Relaxed surfaces of Sc5B8SbSn (P3m1)

Miller indices refer to the conventional cell with roughly a = 3.2 Å, c = 22.2 Å. A slab's termination, or an adsorbate's site, needn't be the most stable one. Unless it was free, the lattice is the bulk crystal's, which may come from another functional.

A (0001) slab (8 B, 1 Sb, 5 Sc and 1 Sn atoms), relaxed in r2SCAN+rVV10 with the first 7 atoms held:
15
Lattice="3.1712 0 0 -1.5856 2.7464 0 0 0 33.7292" pbc="T T F"
Sc 0 0 13.391
B 1.586 0.915 15.136
B 0 1.831 15.135
Sc 0 0 16.893
B 1.586 0.915 18.649
B 0 1.831 18.651
Sc 0 0 20.395
Sn 0 1.831 7.345
Sc 0 0 9.93
B 1.586 0.915 11.606
B 0 1.831 11.608
B 1.586 0.915 22.183
B 0 1.831 22.169
Sc 0 0 23.851
Sb 0 1.831 26.338
